Relaxed structures: I41/amd Sn(101) on P4/mbm Hf3Si2(100)

7 cells of Sn(101) on 5 of Hf3Si2(100), with [31-3] along [012]; the film is strained by −2.8% and −3.6% in the plane and +3.8% along its normal. The learned potential PET-MAD placed the film on the substrate, for up to three pairs of terminations. DFT then relaxed up to 6 Å on each side of the interface, with the rest of the substrate held and the rest of the film rigid, and the same atoms of each slab alone.

The interface (Hf60Si40Sn70), relaxed in r2SCAN+rVV10:
170
Lattice="-7.2888 6.9865 0 -10.9331 -6.9865 0 0 0 40.32" pbc="T T F"
Si -10.932 -4.259 6.582
Si -7.288 -4.259 6.582
Si -10.932 2.727 6.582
Si -7.288 2.727 6.582
Si -3.643 2.727 6.582
Hf -12.756 -2.391 6.988
Hf -9.112 -2.391 6.988
Hf -5.468 -2.391 6.988
Hf -9.112 4.595 6.988
Hf -5.468 4.596 6.988
Hf -9.112 -5.744 7.9
Hf -12.756 1.242 7.9
Hf -9.112 1.242 7.9
Hf -5.467 1.242 7.9
Hf -1.823 1.242 7.9
Si -14.578 -0.864 8.233
Si -10.933 -0.864 8.233
Si -7.289 -0.864 8.233
Si -3.645 -0.864 8.233
Si -7.289 6.122 8.233
Hf -10.935 -3.493 9.185
Hf -7.291 -3.493 9.185
Hf -10.935 3.494 9.185
Hf -7.291 3.494 9.185
Hf -3.646 3.494 9.185
Si -10.933 -6.122 9.976
Si -14.577 0.865 9.976
Si -10.933 0.865 9.976
Si -7.289 0.865 9.976
Si -3.644 0.864 9.976
Hf -16.4 -1.203 10.343
Hf -12.756 -1.203 10.343
Hf -9.111 -1.203 10.343
Hf -5.467 -1.203 10.343
Hf -9.111 5.783 10.343
Hf -12.755 -4.723 11.422
Hf -9.111 -4.723 11.422
Hf -12.755 2.263 11.422
Hf -9.111 2.263 11.422
Hf -5.467 2.263 11.422
Si -14.578 -2.629 11.758
Si -10.933 -2.629 11.758
Si -7.289 -2.629 11.758
Si -10.933 4.357 11.758
Si -7.289 4.357 11.758
Hf -14.578 0 12.622
Hf -10.933 0 12.622
Hf -7.289 0 12.622
Hf -3.644 0 12.622
Hf 0 0 12.622
Si -10.933 -4.357 13.486
Si -7.289 -4.357 13.486
Si -10.933 2.629 13.486
Si -7.289 2.629 13.486
Si -3.644 2.629 13.486
Hf -12.755 -2.283 13.832
Hf -9.111 -2.283 13.832
Hf -5.467 -2.283 13.832
Hf -9.111 4.704 13.832
Hf -5.467 4.704 13.832
Hf -9.107 -5.773 14.924
Hf -12.755 1.209 14.935
Hf -9.114 1.205 14.922
Hf -5.462 1.208 14.916
Hf -1.826 1.21 14.906
Si -3.647 -0.869 15.247
Si -7.29 6.126 15.236
Si -14.57 -0.863 15.262
Si -10.938 -0.866 15.267
Si -7.285 -0.877 15.253
Hf -14.548 -3.499 16.104
Hf -10.947 -3.5 16.093
Hf -7.27 -3.509 16.105
Hf -10.95 3.475 16.108
Hf -7.29 3.484 16.094
Si -10.958 -6.111 17.001
Si -7.281 0.84 16.992
Si -10.94 0.857 17.043
Si -3.631 0.86 17.002
Si -14.569 0.858 17.058
Hf -16.415 -1.192 17.293
Hf -12.764 -1.2 17.348
Hf -9.103 -1.198 17.333
Hf -5.441 -1.203 17.32
Hf -9.1 5.797 17.296
Hf -9.066 2.282 18.336
Hf -5.482 2.284 18.314
Hf -12.792 -4.657 18.394
Hf -9.12 -4.706 18.366
Hf -12.728 2.265 18.46
Si -10.946 -2.661 18.622
Si -7.273 -2.694 18.644
Si -14.675 -2.628 18.669
Si -10.822 4.358 18.653
Si -7.299 4.386 18.665
Hf -0.03 -0.014 19.62
Hf -14.837 -0.091 19.693
Hf -10.832 0.01 19.73
Hf -7.205 -0.022 19.667
Hf -3.578 0.035 19.688
Sn -9.139 -2.323 20.527
Sn -5.461 -2.283 20.516
Sn -12.726 -2.125 20.578
Sn -7.288 2.75 20.854
Sn -4.205 2.803 20.962
Sn -10.334 2.868 20.96
Sn -9.248 -5.256 21.44
Sn -12.229 -5.047 21.452
Sn -13.02 1.3 21.473
Sn -9.185 5.693 21.676
Sn -6.017 5.316 21.826
Sn -8.196 0.051 22.42
Sn -4.728 0.111 22.457
Sn -7.115 -3.502 22.882
Sn -10.761 0.939 23.486
Sn -14.697 -0.41 23.639
Sn -12.988 -4.327 24.227
Sn -4.719 -2.286 24.325
Sn -7.938 5.553 24.275
Sn -6.296 1.856 24.356
Sn -9.418 -3.177 24.68
Sn -11.915 -1.576 24.681
Sn -9.811 -6.099 25.097
Sn -9.008 2.895 25.11
Sn -7.311 -0.949 25.183
Sn -13.198 1.848 25.15
Sn -4.553 4.104 25.174
Sn -3.048 0.079 25.256
Sn -11.916 -4.883 27.124
Sn -7.751 -3.884 27.124
Sn -13.478 -0.89 27.124
Sn -9.313 0.108 27.124
Sn -5.148 1.106 27.124
Sn -10.875 4.1 27.124
Sn -6.71 5.098 27.124
Sn -14.409 -3.578 28.001
Sn -10.244 -2.58 28.001
Sn -6.079 -1.581 28.001
Sn -1.914 -0.583 28.001
Sn -15.971 0.415 28.001
Sn -11.806 1.413 28.001
Sn -7.641 2.411 28.001
Sn -10.652 -5.542 29.96
Sn -12.214 -1.55 29.96
Sn -8.049 -0.552 29.96
Sn -3.884 0.446 29.96
Sn -13.776 2.442 29.96
Sn -9.611 3.44 29.96
Sn -5.446 4.438 29.96
Sn -13.131 -4.245 30.989
Sn -8.966 -3.248 30.989
Sn -4.801 -2.249 30.989
Sn -14.693 -0.253 30.989
Sn -10.528 0.745 30.989
Sn -6.363 1.743 30.989
Sn -7.925 5.735 30.989
Sn -11.115 -2.121 32.822
Sn -6.95 -1.123 32.822
Sn -2.785 -0.125 32.822
Sn -16.842 0.874 32.822
Sn -12.677 1.872 32.822
Sn -8.512 2.87 32.822
Sn -4.347 3.868 32.822
Sn -12.063 -4.801 33.817
Sn -7.898 -3.803 33.817
Sn -13.625 -0.808 33.817
Sn -9.46 0.19 33.817
Sn -5.295 1.188 33.817
Sn -11.022 4.182 33.817
Sn -6.857 5.18 33.817

The strained slab of I41/amd Sn(101) alone (Sn70), relaxed in r2SCAN+rVV10:
70
Lattice="-7.2888 6.9865 0 -10.9331 -6.9865 0 0 0 25.6" pbc="T T F"
Sn -14.256 -3.748 6.607
Sn -10.093 -2.748 6.604
Sn -5.927 -1.753 6.603
Sn -1.763 -0.754 6.606
Sn -15.825 0.247 6.602
Sn -11.66 1.245 6.601
Sn -7.486 2.236 6.607
Sn -4.281 0.552 7.548
Sn -14.174 2.548 7.55
Sn -10.005 3.543 7.547
Sn -5.842 4.545 7.548
Sn -11.051 -5.434 7.55
Sn -12.609 -1.443 7.55
Sn -8.442 -0.449 7.554
Sn -13.174 -4.284 9.389
Sn -9.011 -3.286 9.386
Sn -4.843 -2.29 9.383
Sn -14.737 -0.291 9.381
Sn -10.572 0.707 9.38
Sn -6.404 1.703 9.389
Sn -7.967 5.694 9.387
Sn -9.946 -5.989 10.385
Sn -11.507 -1.995 10.386
Sn -7.34 -1 10.388
Sn -3.177 -0.002 10.385
Sn -13.07 1.994 10.385
Sn -8.905 2.991 10.384
Sn -4.739 3.993 10.385
Sn -11.914 -4.939 12.368
Sn -7.749 -3.941 12.368
Sn -13.476 -0.947 12.368
Sn -9.311 0.051 12.368
Sn -5.146 1.049 12.368
Sn -10.873 4.043 12.368
Sn -6.708 5.041 12.368
Sn -14.407 -3.634 13.245
Sn -10.242 -2.636 13.245
Sn -6.077 -1.638 13.245
Sn -1.912 -0.64 13.245
Sn -15.969 0.358 13.245
Sn -11.804 1.356 13.245
Sn -7.639 2.354 13.245
Sn -10.65 -5.599 15.204
Sn -12.211 -1.607 15.204
Sn -8.046 -0.609 15.204
Sn -3.881 0.39 15.204
Sn -13.773 2.386 15.204
Sn -9.608 3.384 15.204
Sn -5.443 4.382 15.204
Sn -13.128 -4.302 16.233
Sn -8.963 -3.304 16.233
Sn -4.798 -2.306 16.233
Sn -14.69 -0.31 16.233
Sn -10.525 0.688 16.233
Sn -6.36 1.686 16.233
Sn -7.922 5.678 16.233
Sn -11.113 -2.177 18.066
Sn -6.948 -1.179 18.066
Sn -2.783 -0.181 18.066
Sn -16.84 0.817 18.066
Sn -12.675 1.815 18.066
Sn -8.51 2.813 18.066
Sn -4.345 3.811 18.066
Sn -12.061 -4.857 19.061
Sn -7.896 -3.859 19.061
Sn -13.623 -0.865 19.061
Sn -9.458 0.133 19.061
Sn -5.293 1.131 19.061
Sn -11.02 4.125 19.061
Sn -6.854 5.123 19.061

The interface (Hf60Si40Sn70), relaxed in r2SCAN+rVV10:
170
Lattice="-7.2888 6.9865 0 -10.9331 -6.9865 0 0 0 40.32" pbc="T T F"
Hf -9.114 -5.803 6.67
Hf -12.758 1.184 6.67
Hf -9.114 1.184 6.67
Hf -5.47 1.184 6.67
Hf -1.825 1.184 6.67
Si -14.58 -0.812 6.91
Si -10.935 -0.812 6.91
Si -7.291 -0.812 6.91
Si -3.647 -0.812 6.91
Si -7.291 6.174 6.91
Hf -10.936 -3.498 7.676
Hf -7.292 -3.498 7.676
Hf -10.936 3.489 7.676
Hf -7.292 3.489 7.676
Hf -3.647 3.489 7.676
Si -10.935 -6.109 8.626
Si -14.579 0.877 8.626
Si -10.935 0.877 8.626
Si -7.291 0.877 8.626
Si -3.646 0.877 8.626
Hf -16.401 -1.183 8.98
Hf -12.757 -1.183 8.98
Hf -9.112 -1.183 8.98
Hf -5.468 -1.183 8.98
Hf -9.112 5.804 8.98
Hf -12.756 -4.686 9.993
Hf -9.112 -4.686 9.993
Hf -12.756 2.3 9.993
Hf -9.112 2.3 9.993
Hf -5.467 2.3 9.993
Si -14.578 -2.635 10.353
Si -10.934 -2.635 10.353
Si -7.29 -2.635 10.353
Si -10.934 4.351 10.353
Si -7.29 4.351 10.353
Hf -14.581 -0.001 11.234
Hf -10.937 -0.001 11.234
Hf -7.292 -0.001 11.234
Hf -3.648 -0.001 11.234
Hf -0.004 -0.001 11.234
Si -10.933 -4.357 12.075
Si -7.289 -4.357 12.075
Si -10.933 2.629 12.075
Si -7.289 2.629 12.075
Si -3.644 2.629 12.075
Hf -12.755 -2.283 12.422
Hf -9.111 -2.283 12.422
Hf -5.467 -2.283 12.422
Hf -9.111 4.704 12.422
Hf -5.467 4.704 12.422
Hf -9.111 -5.776 13.494
Hf -12.755 1.21 13.494
Hf -9.111 1.21 13.494
Hf -5.467 1.21 13.494
Hf -1.822 1.21 13.494
Si -14.578 -0.864 13.84
Si -10.933 -0.864 13.84
Si -7.289 -0.864 13.84
Si -3.644 -0.864 13.84
Si -7.289 6.122 13.84
Hf -14.567 -3.496 14.679
Hf -10.939 -3.493 14.69
Hf -7.291 -3.489 14.706
Hf -10.936 3.495 14.7
Hf -7.308 3.491 14.693
Si -10.933 -6.135 15.568
Si -14.576 0.857 15.57
Si -10.93 0.859 15.581
Si -7.302 0.856 15.583
Si -3.638 0.853 15.564
Hf -16.395 -1.205 15.909
Hf -12.751 -1.201 15.915
Hf -9.116 -1.195 15.932
Hf -5.469 -1.202 15.931
Hf -9.115 5.785 15.923
Hf -5.458 2.278 16.939
Hf -12.744 -4.71 16.968
Hf -9.119 -4.688 16.954
Hf -12.752 2.299 16.963
Hf -9.121 2.307 16.99
Si -14.567 -2.63 17.261
Si -10.949 -2.627 17.299
Si -7.292 -2.615 17.314
Si -10.934 4.372 17.312
Si -7.283 4.373 17.282
Hf -18.117 -0.04 18.232
Hf -14.669 -0.045 18.209
Hf -3.689 -0.029 18.219
Hf -10.932 -0.014 18.252
Hf -7.284 -0.001 18.276
Si -3.569 2.642 18.95
Si -10.909 -4.362 18.995
Si -7.317 -4.413 18.961
Si -11.051 2.673 19.02
Si -7.266 2.682 18.964
Hf -12.764 -2.307 19.331
Hf -9.129 -2.322 19.3
Hf -5.407 4.567 19.288
Hf -5.505 -2.329 19.371
Hf -9.105 4.662 19.358
Sn -1.83 0.824 20.299
Sn -9.172 1.328 20.316
Sn -5.386 1.33 20.414
Sn -12.946 0.595 20.469
Sn -6.74 6.142 21.232
Sn -7.306 -0.85 21.388
Sn -7.646 -3.693 21.538
Sn -3.746 -1.321 21.556
Sn -10.655 -1.148 21.57
Sn -14.627 -1.717 21.715
Sn -12.005 -3.819 21.795
Sn -12.188 2.824 22.218
Sn -8.462 3.745 22.196
Sn -9.662 -5.401 22.587
Sn -5.975 2.527 23.339
Sn -10.357 0.975 23.74
Sn -14.805 0.13 24.066
Sn -0.923 -0.568 24.182
Sn -7.506 0.07 24.214
Sn -13.244 -3.436 24.355
Sn -9.067 -2.527 24.392
Sn -4.721 -1.528 24.357
Sn -6.508 -3.995 24.99
Sn -9.661 3.776 25.022
Sn -12.24 -0.745 25.214
Sn -3.923 1.192 25.176
Sn -5.684 5.025 25.169
Sn -10.799 -4.894 25.268
Sn -14.444 -2.94 27.099
Sn -10.279 -1.943 27.099
Sn -6.114 -0.944 27.099
Sn -1.949 0.054 27.099
Sn -16.006 1.052 27.099
Sn -11.841 2.05 27.099
Sn -7.676 3.048 27.099
Sn -11.951 -4.245 27.975
Sn -7.786 -3.247 27.975
Sn -3.621 -2.249 27.975
Sn -13.513 -0.253 27.975
Sn -9.348 0.745 27.975
Sn -5.183 1.743 27.975
Sn -6.745 5.735 27.975
Sn -9.981 -5.275 29.934
Sn -15.708 -2.281 29.934
Sn -11.543 -1.283 29.934
Sn -7.378 -0.285 29.934
Sn -3.213 0.713 29.934
Sn -13.105 2.709 29.934
Sn -8.94 3.708 29.934
Sn -13.229 -3.578 30.964
Sn -9.064 -2.579 30.964
Sn -4.899 -1.581 30.964
Sn -14.791 0.415 30.964
Sn -10.626 1.413 30.964
Sn -6.461 2.411 30.964
Sn -8.023 6.403 30.964
Sn -11.08 -4.704 32.796
Sn -6.915 -3.706 32.796
Sn -12.642 -0.712 32.796
Sn -8.477 0.286 32.796
Sn -4.312 1.284 32.796
Sn -10.039 4.278 32.796
Sn -5.874 5.276 32.796
Sn -14.297 -3.022 33.791
Sn -10.132 -2.025 33.791
Sn -5.967 -1.026 33.791
Sn -1.802 -0.028 33.791
Sn -15.859 0.97 33.791
Sn -11.694 1.968 33.791
Sn -7.529 2.966 33.791

The interface (Hf60Si40Sn70), relaxed in r2SCAN+rVV10:
170
Lattice="-7.2888 6.9865 0 -10.9331 -6.9865 0 0 0 40.32" pbc="T T F"
Hf -10.934 -6.936 6.581
Hf -14.579 0.05 6.581
Hf -10.934 0.05 6.581
Hf -7.29 0.05 6.581
Hf -3.645 0.05 6.581
Si -10.934 -4.313 7.329
Si -7.29 -4.313 7.329
Si -10.934 2.673 7.329
Si -7.29 2.673 7.329
Si -3.645 2.673 7.329
Hf -12.757 -2.262 7.716
Hf -9.113 -2.262 7.716
Hf -5.468 -2.262 7.716
Hf -9.113 4.725 7.716
Hf -5.468 4.725 7.716
Hf -9.111 -5.778 8.757
Hf -12.755 1.208 8.757
Hf -9.111 1.208 8.757
Hf -5.466 1.208 8.757
Hf -1.822 1.208 8.757
Si -14.577 -0.865 9.105
Si -10.933 -0.865 9.105
Si -7.288 -0.865 9.105
Si -3.644 -0.865 9.105
Si -7.288 6.121 9.105
Hf -14.579 -3.485 9.967
Hf -10.934 -3.485 9.967
Hf -7.29 -3.485 9.967
Hf -10.934 3.501 9.967
Hf -7.29 3.501 9.967
Si -10.933 -6.123 10.837
Si -14.577 0.863 10.837
Si -10.933 0.863 10.837
Si -7.288 0.863 10.837
Si -3.644 0.863 10.837
Hf -16.4 -1.212 11.183
Hf -12.756 -1.212 11.183
Hf -9.111 -1.212 11.183
Hf -5.467 -1.212 11.183
Hf -9.111 5.775 11.183
Hf -12.755 -4.704 12.241
Hf -9.111 -4.704 12.241
Hf -12.755 2.283 12.241
Hf -9.111 2.283 12.241
Hf -5.467 2.283 12.241
Si -14.578 -2.629 12.587
Si -10.933 -2.629 12.587
Si -7.289 -2.629 12.587
Si -10.933 4.357 12.587
Si -7.289 4.357 12.587
Hf -14.578 0 13.451
Hf -10.933 0 13.451
Hf -7.289 0 13.451
Hf -3.644 0 13.451
Hf 0 0 13.451
Si -10.933 -4.357 14.316
Si -7.289 -4.357 14.316
Si -10.933 2.629 14.316
Si -7.289 2.629 14.316
Si -3.644 2.629 14.316
Hf -12.75 -2.277 14.667
Hf -9.112 -2.287 14.677
Hf -5.467 -2.287 14.671
Hf -9.114 4.705 14.67
Hf -5.458 4.712 14.667
Hf -9.105 -5.774 15.732
Hf -12.733 1.208 15.74
Hf -9.121 1.203 15.729
Hf -5.459 1.203 15.713
Hf -1.836 1.201 15.73
Si -14.56 -0.862 16.078
Si -10.928 -0.865 16.085
Si -7.296 -0.885 16.085
Si -3.657 -0.872 16.061
Si -7.29 6.114 16.075
Hf -14.56 -3.502 16.918
Hf -7.287 3.488 16.928
Hf -10.95 -3.507 16.96
Hf -7.281 -3.514 16.968
Hf -10.954 3.482 16.962
Si -10.941 -6.091 17.723
Si -14.568 0.892 17.749
Si -7.278 0.886 17.726
Si -3.669 0.844 17.766
Si -10.884 0.864 17.797
Hf -9.138 5.748 18.108
Hf -9.118 -1.272 18.16
Hf -16.385 -1.191 18.155
Hf -12.742 -1.178 18.159
Hf -5.483 -1.209 18.164
Hf -5.447 2.305 19.139
Hf -12.841 -4.766 19.184
Hf -9.149 -4.748 19.247
Hf -9.078 2.378 19.153
Hf -12.696 2.152 19.267
Si -11.015 -2.778 19.533
Si -14.576 -2.691 19.493
Si -10.969 4.313 19.532
Si -7.21 4.301 19.467
Si -7.239 -2.817 19.552
Sn -0.2 0.019 20.363
Sn -7.484 0.081 20.387
Sn -14.699 0.074 20.474
Sn -11.781 -0.583 21.21
Sn -5.032 -1.264 21.435
Sn -9.116 -2.335 21.505
Sn -3.785 1.346 21.529
Sn -9.095 4.771 21.612
Sn -12.83 -3.276 21.747
Sn -10.435 1.919 21.719
Sn -6.722 2.82 21.88
Sn -13.2 2.96 22.167
Sn -9.57 -5.28 22.397
Sn -15.498 -2.039 22.44
Sn -13.105 0.107 24.056
Sn -8.788 0.984 24.062
Sn -11.53 -3.953 24.299
Sn -7.537 -2.91 24.342
Sn -3.323 -1.923 24.333
Sn -4.696 2.018 24.29
Sn -6.492 6.099 24.362
Sn -5.874 -0.591 25.129
Sn -11.404 2.297 25.143
Sn -14.069 -2.529 25.166
Sn -10.029 -1.523 25.173
Sn -1.695 0.42 25.159
Sn -15.578 1.317 25.239
Sn -7.334 3.329 25.211
Sn -10.416 -4.532 27.149
Sn -6.251 -3.534 27.149
Sn -16.143 -1.537 27.149
Sn -11.978 -0.539 27.149
Sn -7.813 0.459 27.149
Sn -3.648 1.457 27.149
Sn -9.375 4.451 27.149
Sn -12.909 -3.227 28.025
Sn -8.745 -2.229 28.025
Sn -4.579 -1.23 28.025
Sn -0.414 -0.232 28.025
Sn -14.471 0.766 28.025
Sn -10.306 1.764 28.025
Sn -6.141 2.762 28.025
Sn -9.152 -5.191 29.984
Sn -14.879 -2.197 29.984
Sn -10.714 -1.199 29.984
Sn -6.549 -0.201 29.984
Sn -2.384 0.797 29.984
Sn -12.276 2.793 29.984
Sn -8.111 3.791 29.984
Sn -11.631 -3.895 31.013
Sn -7.466 -2.896 31.013
Sn -3.301 -1.898 31.013
Sn -13.193 0.098 31.013
Sn -9.028 1.096 31.013
Sn -4.863 2.094 31.013
Sn -6.425 6.086 31.013
Sn -13.78 -2.768 32.846
Sn -9.615 -1.77 32.846
Sn -5.45 -0.772 32.846
Sn -1.285 0.227 32.846
Sn -15.342 1.225 32.846
Sn -11.177 2.223 32.846
Sn -7.012 3.221 32.846
Sn -10.563 -4.45 33.841
Sn -6.398 -3.451 33.841
Sn -16.29 -1.455 33.841
Sn -12.125 -0.457 33.841
Sn -7.96 0.541 33.841
Sn -3.795 1.539 33.841
Sn -9.522 4.533 33.841
